Relaxed structures from a DFT study of Mg on Cd's site at the coherent twin boundary on (111) in CdTe (F-43m)

They can include metastable forms and reference structures, such as a clean host or a free molecule. Learned potentials proposed many of the starting structures, and made any amorphous part.

A guest at one site (Cd119MgTe120), relaxed in r2SCAN:
240
Lattice="13.9106 -8.0313 0 0 16.0625 0 0 0 37.8799" pbc="T T T"
Te 6.956 -4.016 2.83
Te 11.596 -4.018 2.835
Te 0 0 2.832
Te 4.636 0 2.832
Te 9.275 -0.001 2.83
Te 2.318 4.015 2.832
Te 6.951 4.013 2.835
Te 11.59 4.015 2.83
Te 0 8.033 2.831
Te 4.636 8.033 2.83
Te 9.273 8.03 2.831
Te 2.318 12.051 2.835
Cd 9.275 -5.355 3.777
Cd 2.318 -1.336 3.786
Cd 6.956 -1.339 3.776
Cd 11.594 -1.339 3.777
Cd 0.002 2.676 3.788
Cd 4.634 2.676 3.786
Cd 9.273 2.676 3.777
Cd 2.319 6.693 3.776
Cd 6.954 6.692 3.777
Cd 11.592 6.693 3.776
Cd 0 10.71 3.777
Cd 4.637 10.71 3.777
Te 9.278 -5.356 6.616
Te 2.318 -1.303 6.628
Te 6.956 -1.339 6.615
Te 11.596 -1.341 6.616
Te 0.031 2.66 6.629
Te 4.606 2.659 6.628
Te 9.27 2.675 6.617
Te 2.319 6.693 6.615
Te 6.951 6.69 6.617
Te 11.592 6.693 6.615
Te 0.001 10.713 6.617
Te 4.637 10.713 6.617
Cd 11.601 -6.69 7.563
Cd 4.63 -2.67 7.562
Cd 9.275 -2.678 7.565
Mg 2.319 1.339 7.569
Cd 6.946 1.341 7.563
Cd 11.592 1.339 7.565
Cd 0.002 5.346 7.563
Cd 4.635 5.345 7.563
Cd 9.273 5.354 7.565
Cd 2.319 9.371 7.565
Cd 6.956 9.37 7.565
Cd 0.007 13.391 7.564
Te 11.594 -6.692 10.409
Te 4.636 -2.677 10.409
Te 9.274 -2.677 10.41
Te 2.319 1.339 10.376
Te 6.954 1.339 10.409
Te 11.592 1.339 10.41
Te 0 5.353 10.409
Te 4.637 5.353 10.409
Te 9.274 5.354 10.41
Te 2.319 9.37 10.41
Te 6.956 9.37 10.41
Te 0.002 13.386 10.41
Cd 9.275 -5.354 11.356
Cd 2.319 -1.331 11.352
Cd 6.954 -1.338 11.355
Cd 11.593 -1.339 11.356
Cd 0.007 2.673 11.352
Cd 4.631 2.673 11.352
Cd 9.273 2.677 11.356
Cd 2.319 6.692 11.355
Cd 6.955 6.692 11.356
Cd 11.593 6.694 11.355
Cd 0 10.709 11.356
Cd 4.637 10.709 11.356
Te 9.275 -5.355 14.196
Te 2.319 -1.336 14.191
Te 6.956 -1.339 14.195
Te 11.593 -1.339 14.195
Te 0.003 2.676 14.191
Te 4.635 2.676 14.191
Te 9.274 2.677 14.195
Te 2.319 6.693 14.195
Te 6.955 6.693 14.196
Te 11.593 6.693 14.195
Te 0 10.709 14.195
Te 4.637 10.709 14.195
Cd 6.956 -4.015 15.142
Cd 11.595 -4.017 15.139
Cd 0 0 15.141
Cd 4.637 0 15.141
Cd 9.274 -0.001 15.142
Cd 2.319 4.016 15.141
Cd 6.953 4.014 15.139
Cd 11.592 4.016 15.142
Cd 0.001 8.032 15.142
Cd 4.637 8.032 15.142
Cd 9.274 8.031 15.142
Cd 2.319 12.049 15.139
Te 6.956 -4.016 17.982
Te 11.594 -4.016 17.98
Te 0.001 0 17.981
Te 4.637 0 17.981
Te 9.274 0 17.982
Te 2.319 4.015 17.981
Te 6.955 4.015 17.98
Te 11.592 4.016 17.982
Te 0.001 8.031 17.982
Te 4.637 8.031 17.982
Te 9.274 8.031 17.982
Te 2.319 12.048 17.98
Cd 11.593 -6.693 18.928
Cd 4.637 -2.677 18.928
Cd 9.275 -2.678 18.928
Cd 2.319 1.338 18.928
Cd 6.956 1.339 18.928
Cd 11.593 1.338 18.928
Cd 0.001 5.354 18.928
Cd 4.637 5.354 18.928
Cd 9.273 5.354 18.928
Cd 2.319 9.371 18.928
Cd 6.956 9.37 18.928
Cd 0 13.385 18.928
Te 11.593 -6.693 21.768
Te 4.637 -2.677 21.768
Te 9.274 -2.677 21.768
Te 2.319 1.338 21.768
Te 6.956 1.339 21.768
Te 11.592 1.338 21.768
Te 0 5.354 21.768
Te 4.637 5.354 21.768
Te 9.274 5.354 21.768
Te 2.319 9.37 21.768
Te 6.956 9.37 21.768
Te 0 13.385 21.768
Cd 9.274 -5.354 22.715
Cd 2.319 -1.339 22.715
Cd 6.956 -1.339 22.714
Cd 11.592 -1.339 22.715
Cd 0 2.677 22.715
Cd 4.637 2.677 22.715
Cd 9.274 2.677 22.715
Cd 2.319 6.693 22.714
Cd 6.955 6.693 22.715
Cd 11.592 6.692 22.714
Cd 0 10.708 22.715
Cd 4.637 10.708 22.715
Te 9.274 -5.354 25.555
Te 2.319 -1.339 25.555
Te 6.956 -1.339 25.554
Te 11.592 -1.339 25.555
Te 0 2.677 25.555
Te 4.637 2.677 25.555
Te 9.274 2.677 25.555
Te 2.319 6.693 25.554
Te 6.955 6.693 25.555
Te 11.592 6.693 25.554
Te 0 10.708 25.555
Te 4.637 10.708 25.555
Cd 6.955 -4.016 26.506
Cd 11.592 -4.016 26.506
Cd 0 0 26.506
Cd 4.637 0 26.506
Cd 9.274 0 26.506
Cd 2.319 4.016 26.506
Cd 6.955 4.015 26.506
Cd 11.592 4.016 26.506
Cd 0 8.031 26.506
Cd 4.637 8.031 26.506
Cd 9.274 8.031 26.506
Cd 2.319 12.047 26.506
Te 6.956 -4.016 29.351
Te 11.592 -4.016 29.351
Te 0 0 29.351
Te 4.637 0 29.351
Te 9.274 0 29.351
Te 2.319 4.016 29.351
Te 6.955 4.015 29.351
Te 11.592 4.016 29.351
Te 0 8.031 29.351
Te 4.637 8.031 29.351
Te 9.274 8.031 29.351
Te 2.319 12.047 29.351
Cd 9.274 -5.354 30.298
Cd 2.319 -1.339 30.298
Cd 6.956 -1.339 30.299
Cd 11.592 -1.339 30.298
Cd 0 2.677 30.299
Cd 4.637 2.677 30.298
Cd 9.274 2.677 30.298
Cd 2.319 6.693 30.299
Cd 6.955 6.692 30.298
Cd 11.592 6.693 30.299
Cd 0 10.708 30.298
Cd 4.637 10.708 30.298
Te 9.274 -5.354 33.138
Te 2.318 -1.339 33.138
Te 6.956 -1.339 33.139
Te 11.592 -1.339 33.138
Te 0 2.677 33.138
Te 4.637 2.677 33.138
Te 9.273 2.677 33.138
Te 2.318 6.693 33.139
Te 6.955 6.692 33.138
Te 11.592 6.692 33.139
Te 0 10.709 33.138
Te 4.637 10.709 33.138
Cd 11.592 -6.693 34.085
Cd 4.637 -2.677 34.085
Cd 9.275 -2.678 34.085
Cd 2.318 1.338 34.085
Cd 6.955 1.338 34.085
Cd 11.592 1.338 34.084
Cd 0 5.354 34.085
Cd 4.637 5.354 34.085
Cd 9.273 5.354 34.086
Cd 2.319 9.371 34.085
Cd 6.955 9.37 34.084
Cd 0 13.385 34.085
Te 11.592 -6.693 36.925
Te 4.637 -2.677 36.925
Te 9.276 -2.678 36.926
Te 2.318 1.338 36.925
Te 6.955 1.338 36.925
Te 11.592 1.338 36.924
Te 0 5.354 36.925
Te 4.636 5.354 36.925
Te 9.271 5.353 36.926
Te 2.318 9.372 36.926
Te 6.955 9.37 36.923
Te 0 13.386 36.925
Cd 6.956 -4.016 37.87
Cd 11.594 -4.017 37.874
Cd 0 0 37.872
Cd 4.637 0 37.872
Cd 9.274 -0.001 37.87
Cd 2.318 4.015 37.872
Cd 6.953 4.014 37.874
Cd 11.591 4.015 37.87
Cd 0 8.032 37.871
Cd 4.637 8.032 37.87
Cd 9.273 8.031 37.871
Cd 2.318 12.049 37.874

A guest at one site (Cd119MgTe120), relaxed in r2SCAN:
240
Lattice="13.9106 -8.0313 0 0 16.0625 0 0 0 37.8799" pbc="T T T"
Te 6.956 -4.014 2.832
Te 11.594 -4.017 2.832
Te 0 0 2.831
Te 4.637 0 2.831
Te 9.275 0 2.831
Te 2.318 4.016 2.832
Te 6.956 4.016 2.831
Te 11.591 4.014 2.832
Te 0.002 8.031 2.832
Te 4.637 8.032 2.831
Te 9.272 8.031 2.832
Te 2.318 12.049 2.832
Cd 9.274 -5.354 3.777
Cd 2.318 -1.337 3.779
Cd 6.956 -1.336 3.78
Cd 11.593 -1.339 3.777
Cd 0.002 2.676 3.78
Cd 4.638 2.677 3.774
Cd 9.273 2.676 3.781
Cd 2.32 6.693 3.78
Cd 6.954 6.692 3.78
Cd 11.591 6.692 3.776
Cd 0.001 10.708 3.777
Cd 4.637 10.71 3.776
Te 9.274 -5.354 6.617
Te 2.32 -1.335 6.619
Te 6.957 -1.335 6.62
Te 11.594 -1.339 6.617
Te 0.003 2.675 6.62
Te 4.637 2.678 6.614
Te 9.272 2.675 6.62
Te 2.32 6.692 6.621
Te 6.953 6.691 6.62
Te 11.592 6.692 6.616
Te 0.001 10.709 6.617
Te 4.638 10.71 6.616
Cd 11.593 -6.694 7.567
Cd 4.639 -2.676 7.567
Cd 9.274 -2.677 7.567
Cd 2.322 1.34 7.578
Cd 6.953 1.341 7.578
Cd 11.593 1.338 7.568
Cd 0.001 5.353 7.57
Cd 4.637 5.353 7.577
Cd 9.274 5.354 7.568
Cd 2.32 9.37 7.567
Cd 6.955 9.37 7.567
Cd 0.002 13.387 7.566
Te 11.597 -6.693 10.412
Te 4.638 -2.676 10.411
Te 9.271 -2.675 10.412
Te 11.588 1.34 10.413
Te 2.347 1.355 10.424
Te 6.927 1.356 10.424
Te 4.636 5.323 10.423
Te 0 5.355 10.414
Te 9.274 5.354 10.413
Te 2.32 9.366 10.412
Te 6.955 9.366 10.412
Te 0.005 13.387 10.411
Cd 9.275 -5.355 11.356
Cd 2.32 -1.331 11.355
Cd 6.955 -1.33 11.356
Cd 11.591 -1.338 11.359
Cd 0.008 2.675 11.355
Mg 4.637 2.678 11.352
Cd 9.266 2.675 11.356
Cd 2.326 6.688 11.357
Cd 6.949 6.688 11.355
Cd 11.594 6.692 11.358
Cd 0 10.708 11.356
Cd 4.638 10.708 11.357
Te 9.275 -5.355 14.195
Te 2.32 -1.338 14.195
Te 6.955 -1.338 14.196
Te 11.592 -1.338 14.198
Te 0.001 2.676 14.195
Te 4.637 2.678 14.156
Te 9.272 2.676 14.196
Te 2.318 6.691 14.197
Te 6.954 6.691 14.196
Te 11.593 6.692 14.196
Te 0 10.708 14.195
Te 4.638 10.707 14.196
Cd 6.956 -4.016 15.14
Cd 11.593 -4.016 15.142
Cd 0.001 -0.001 15.141
Cd 4.636 0.01 15.135
Cd 9.273 0 15.143
Cd 2.326 4.009 15.136
Cd 6.948 4.011 15.138
Cd 11.591 4.014 15.142
Cd 0 8.031 15.143
Cd 4.637 8.03 15.143
Cd 9.273 8.03 15.141
Cd 2.318 12.047 15.141
Te 6.956 -4.016 17.981
Te 11.593 -4.017 17.982
Te 0 -0.001 17.981
Te 4.636 0.002 17.975
Te 9.273 -0.001 17.983
Te 2.32 4.014 17.976
Te 6.952 4.014 17.977
Te 11.592 4.015 17.981
Te 0 8.031 17.982
Te 4.637 8.031 17.983
Te 9.273 8.03 17.981
Te 2.319 12.046 17.981
Cd 4.637 -2.675 18.923
Cd 9.274 -2.678 18.928
Cd 2.319 1.338 18.928
Cd 6.954 1.338 18.928
Cd 11.592 1.338 18.929
Cd 0.002 5.352 18.926
Cd 4.636 5.354 18.928
Cd 9.271 5.352 18.925
Cd 2.318 9.369 18.929
Cd 6.956 9.37 18.928
Cd 11.592 9.368 18.927
Cd 0 13.385 18.927
Te 11.592 -6.694 21.767
Te 4.637 -2.677 21.764
Te 9.273 -2.677 21.768
Te 2.318 1.338 21.768
Te 6.954 1.339 21.768
Te 11.592 1.338 21.769
Te 0 5.353 21.766
Te 4.636 5.353 21.768
Te 9.273 5.353 21.765
Te 2.318 9.369 21.768
Te 6.956 9.369 21.768
Te 0 13.385 21.767
Cd 9.274 -5.355 22.714
Cd 2.318 -1.339 22.713
Cd 6.954 -1.339 22.714
Cd 11.592 -1.339 22.714
Cd 0 2.677 22.714
Cd 4.636 2.677 22.716
Cd 9.273 2.677 22.714
Cd 2.318 6.692 22.715
Cd 6.955 6.692 22.714
Cd 11.591 6.691 22.713
Cd 0 10.708 22.714
Cd 4.637 10.709 22.712
Te 9.274 -5.354 25.554
Te 2.318 -1.339 25.553
Te 6.954 -1.339 25.554
Te 11.591 -1.338 25.554
Te 0 2.677 25.554
Te 4.636 2.677 25.556
Te 9.273 2.677 25.554
Te 2.317 6.692 25.555
Te 6.955 6.693 25.554
Te 11.592 6.692 25.553
Te 0 10.708 25.554
Te 4.637 10.708 25.553
Cd 6.955 -4.016 26.505
Cd 11.592 -4.016 26.505
Cd -0.001 -0.001 26.505
Cd 4.636 0 26.506
Cd 9.273 0 26.505
Cd 2.318 4.016 26.507
Cd 6.955 4.016 26.506
Cd 11.592 4.015 26.505
Cd -0.001 8.031 26.506
Cd 4.636 8.031 26.505
Cd 9.273 8.031 26.505
Cd 2.318 12.047 26.505
Te 6.955 -4.015 29.35
Te 0 0 29.35
Te 11.592 4.016 29.35
Te 4.636 8.032 29.35
Te 9.273 8.031 29.35
Te 2.318 12.047 29.35
Te 11.592 -4.016 29.35
Te 4.637 0 29.351
Te 9.274 0 29.35
Te 2.318 4.016 29.352
Te 6.955 4.016 29.351
Te 0 8.032 29.351
Cd 9.273 -5.354 30.297
Cd 2.318 -1.338 30.298
Cd 6.955 -1.338 30.298
Cd 11.592 -1.338 30.297
Cd -0.001 2.677 30.298
Cd 4.637 2.677 30.299
Cd 9.274 2.677 30.298
Cd 2.318 6.693 30.298
Cd 6.955 6.693 30.298
Cd 11.592 6.693 30.297
Cd 0 10.709 30.297
Cd 4.637 10.709 30.297
Te 9.274 -5.354 33.137
Te 2.318 -1.338 33.137
Te 6.956 -1.338 33.137
Te 11.592 -1.339 33.137
Te 0 2.677 33.138
Te 4.637 2.677 33.138
Te 9.274 2.677 33.137
Te 2.319 6.693 33.138
Te 6.955 6.693 33.137
Te 11.592 6.693 33.136
Te 0 10.709 33.137
Te 4.637 10.709 33.137
Cd 11.592 -6.693 34.084
Cd 4.637 -2.677 34.083
Cd 9.274 -2.677 34.084
Cd 2.319 1.339 34.084
Cd 6.956 1.339 34.084
Cd 11.593 1.338 34.084
Cd 0 5.354 34.084
Cd 4.637 5.355 34.085
Cd 9.274 5.355 34.083
Cd 2.318 9.371 34.084
Cd 6.955 9.37 34.084
Cd 0 13.386 34.084
Te 11.591 -6.693 36.924
Te 4.637 -2.677 36.923
Te 9.274 -2.677 36.924
Te 2.318 1.339 36.925
Te 6.956 1.339 36.924
Te 11.593 1.338 36.924
Te 0 5.354 36.924
Te 4.637 5.354 36.925
Te 9.274 5.354 36.923
Te 2.318 9.371 36.924
Te 6.955 9.37 36.924
Te -0.001 13.386 36.924
Cd 6.955 -4.015 37.871
Cd 11.592 -4.016 37.872
Cd -0.001 0 37.871
Cd 4.637 0 37.87
Cd 9.274 0 37.871
Cd 2.318 4.016 37.871
Cd 6.956 4.016 37.87
Cd 11.591 4.015 37.871
Cd 0.001 8.031 37.871
Cd 4.637 8.032 37.871
Cd 9.273 8.031 37.871
Cd 2.318 12.048 37.871

A guest at one site (Cd119MgTe120), relaxed in r2SCAN:
240
Lattice="13.9106 -8.0313 0 0 16.0625 0 0 0 37.8799" pbc="T T T"
Cd 4.637 0.003 0.002
Cd 2.321 4.014 0.001
Cd 6.953 4.014 0.001
Te 6.955 -4.011 2.831
Te 11.596 -4.018 2.83
Te 0 0 2.829
Te 4.636 0.035 2.843
Te 9.274 0 2.83
Te 2.349 3.998 2.843
Te 6.925 3.998 2.843
Te 11.588 4.014 2.83
Te 0.003 8.029 2.831
Te 4.637 8.031 2.829
Te 9.27 8.029 2.831
Te 2.319 12.051 2.83
Cd 9.274 -5.354 3.774
Cd 2.324 -1.333 3.773
Cd 6.948 -1.332 3.772
Cd 11.593 -1.339 3.774
Cd 0.009 2.68 3.773
Mg 4.637 2.677 3.777
Cd 9.265 2.68 3.773
Cd 2.32 6.684 3.773
Cd 6.953 6.684 3.773
Cd 11.591 6.692 3.775
Cd 0 10.708 3.774
Cd 4.637 10.709 3.775
Te 9.274 -5.354 6.614
Te 2.319 -1.338 6.614
Te 6.955 -1.338 6.613
Te 11.592 -1.339 6.614
Te 0.001 2.677 6.614
Te 4.637 2.677 6.578
Te 9.272 2.677 6.614
Te 2.319 6.692 6.613
Te 6.955 6.692 6.614
Te 11.592 6.693 6.614
Te 0 10.708 6.614
Te 4.637 10.708 6.614
Cd 11.593 -6.693 7.564
Cd 4.637 -2.676 7.564
Cd 9.273 -2.677 7.564
Cd 2.326 1.343 7.559
Cd 6.949 1.342 7.56
Cd 11.592 1.339 7.564
Cd 4.637 5.346 7.559
Cd 0 5.354 7.564
Cd 9.273 5.354 7.564
Cd 2.319 9.369 7.564
Cd 6.955 9.369 7.564
Cd 0 13.386 7.564
Te 11.593 -6.693 10.409
Te 4.637 -2.678 10.409
Te 9.273 -2.677 10.409
Te 2.32 1.34 10.404
Te 6.953 1.34 10.404
Te 11.592 1.339 10.409
Te 0 5.354 10.409
Te 4.637 5.352 10.404
Te 9.274 5.354 10.409
Te 2.319 9.369 10.409
Te 6.955 9.369 10.409
Te 0 13.386 10.409
Cd 9.274 -5.354 11.356
Cd 2.319 -1.337 11.354
Cd 6.955 -1.337 11.354
Cd 11.592 -1.339 11.356
Cd 0.002 2.676 11.354
Cd 4.637 2.677 11.356
Cd 9.272 2.676 11.354
Cd 2.32 6.691 11.354
Cd 6.954 6.691 11.354
Cd 11.592 6.693 11.356
Cd 0 10.708 11.356
Cd 4.637 10.708 11.356
Te 9.274 -5.354 14.195
Te 2.319 -1.338 14.194
Te 6.956 -1.338 14.194
Te 11.593 -1.339 14.195
Te 0.001 2.677 14.194
Te 4.637 2.677 14.195
Te 9.273 2.677 14.194
Te 2.319 6.692 14.194
Te 6.955 6.692 14.194
Te 11.592 6.693 14.195
Te 0 10.708 14.195
Te 4.637 10.708 14.195
Cd 6.956 -4.015 15.141
Cd 11.593 -4.016 15.141
Cd 0 0 15.142
Cd 4.637 0 15.142
Cd 9.274 0 15.142
Cd 2.319 4.016 15.142
Cd 6.956 4.016 15.142
Cd 11.592 4.015 15.141
Cd 0.001 8.031 15.141
Cd 4.637 8.031 15.142
Cd 9.273 8.031 15.141
Cd 2.319 12.048 15.141
Te 6.956 -4.015 17.981
Te 11.593 -4.016 17.981
Te 0 0 17.982
Te 4.637 0 17.982
Te 9.274 0 17.982
Te 2.319 4.016 17.982
Te 6.956 4.016 17.982
Te 11.592 4.015 17.981
Te 0.001 8.031 17.981
Te 4.637 8.031 17.982
Te 9.274 8.031 17.981
Te 2.319 12.047 17.981
Cd 11.592 -6.693 18.928
Cd 4.637 -2.677 18.929
Cd 9.274 -2.677 18.928
Cd 2.319 1.339 18.929
Cd 6.956 1.339 18.929
Cd 11.593 1.338 18.928
Cd 0 5.354 18.929
Cd 4.637 5.354 18.929
Cd 9.274 5.354 18.929
Cd 2.319 9.37 18.928
Cd 6.956 9.37 18.928
Cd 0 13.385 18.928
Te 11.592 -6.693 21.768
Te 4.637 -2.677 21.769
Te 9.274 -2.677 21.768
Te 2.319 1.339 21.769
Te 6.956 1.339 21.769
Te 11.593 1.339 21.768
Te 0 5.354 21.769
Te 4.637 5.354 21.769
Te 9.274 5.354 21.769
Te 2.319 9.37 21.768
Te 6.956 9.37 21.768
Te 0 13.385 21.768
Cd 9.274 -5.354 22.715
Cd 2.319 -1.339 22.715
Cd 6.956 -1.339 22.715
Cd 11.592 -1.338 22.715
Cd 0 2.677 22.715
Cd 4.637 2.677 22.716
Cd 9.274 2.677 22.715
Cd 2.319 6.693 22.715
Cd 6.956 6.693 22.715
Cd 11.593 6.693 22.715
Cd 0 10.708 22.715
Cd 4.637 10.708 22.715
Te 9.274 -5.354 25.555
Te 2.319 -1.338 25.555
Te 6.956 -1.338 25.555
Te 11.592 -1.338 25.555
Te 0 2.677 25.555
Te 4.637 2.677 25.555
Te 9.274 2.677 25.555
Te 2.319 6.693 25.555
Te 6.955 6.693 25.555
Te 11.592 6.693 25.555
Te 0 10.708 25.555
Te 4.637 10.708 25.555
Cd 6.955 -4.016 26.506
Cd 11.592 -4.016 26.506
Cd 0 0 26.507
Cd 4.637 0 26.506
Cd 9.274 0 26.507
Cd 2.319 4.016 26.506
Cd 6.956 4.016 26.506
Cd 11.592 4.016 26.506
Cd 0 8.031 26.506
Cd 4.637 8.031 26.507
Cd 9.274 8.031 26.506
Cd 2.319 12.047 26.506
Te 6.956 -4.015 29.351
Te 11.593 -4.016 29.351
Te 0 0 29.352
Te 4.637 0 29.352
Te 9.275 0 29.352
Te 2.319 4.016 29.352
Te 6.956 4.016 29.352
Te 11.592 4.016 29.351
Te 0.001 8.031 29.351
Te 4.637 8.032 29.352
Te 9.274 8.031 29.351
Te 2.319 12.047 29.351
Cd 9.274 -5.354 30.298
Cd 2.319 -1.338 30.299
Cd 6.956 -1.338 30.299
Cd 11.593 -1.339 30.3
Cd 0 2.677 30.299
Cd 4.637 2.677 30.299
Cd 9.274 2.677 30.299
Cd 2.319 6.693 30.299
Cd 6.956 6.693 30.299
Cd 11.592 6.692 30.3
Cd 0 10.708 30.298
Cd 4.637 10.709 30.3
Te 9.274 -5.354 33.137
Te 2.318 -1.338 33.139
Te 6.956 -1.338 33.139
Te 11.594 -1.34 33.139
Te 0 2.677 33.139
Te 4.637 2.677 33.138
Te 9.274 2.677 33.139
Te 2.319 6.693 33.139
Te 6.955 6.693 33.139
Te 11.59 6.692 33.139
Te 0 10.708 33.137
Te 4.637 10.711 33.139
Cd 11.592 -6.693 34.084
Cd 4.637 -2.675 34.088
Cd 9.275 -2.677 34.084
Cd 2.319 1.339 34.085
Cd 6.955 1.339 34.086
Cd 11.593 1.338 34.084
Cd 0.002 5.353 34.088
Cd 4.637 5.354 34.086
Cd 9.272 5.353 34.088
Cd 2.319 9.37 34.084
Cd 6.955 9.371 34.084
Cd -0.001 13.385 34.084
Te 4.637 -2.672 36.929
Te 9.275 -2.677 36.924
Te 2.319 1.339 36.925
Te 6.955 1.339 36.926
Te 11.593 1.337 36.924
Te 0.004 5.352 36.928
Te 4.637 5.354 36.926
Te 9.269 5.352 36.929
Te 13.909 5.354 36.924
Te 2.319 9.371 36.924
Te 6.955 9.371 36.924
Te 11.591 9.369 36.924
Cd 6.955 -4.014 37.87
Cd 11.593 -4.017 37.87
Cd 0 0 37.869
Cd 9.274 0 37.87
Cd 11.591 4.015 37.87
Cd 0.002 8.031 37.871
Cd 4.637 8.031 37.87
Cd 9.272 8.031 37.871
Cd 2.318 12.049 37.87
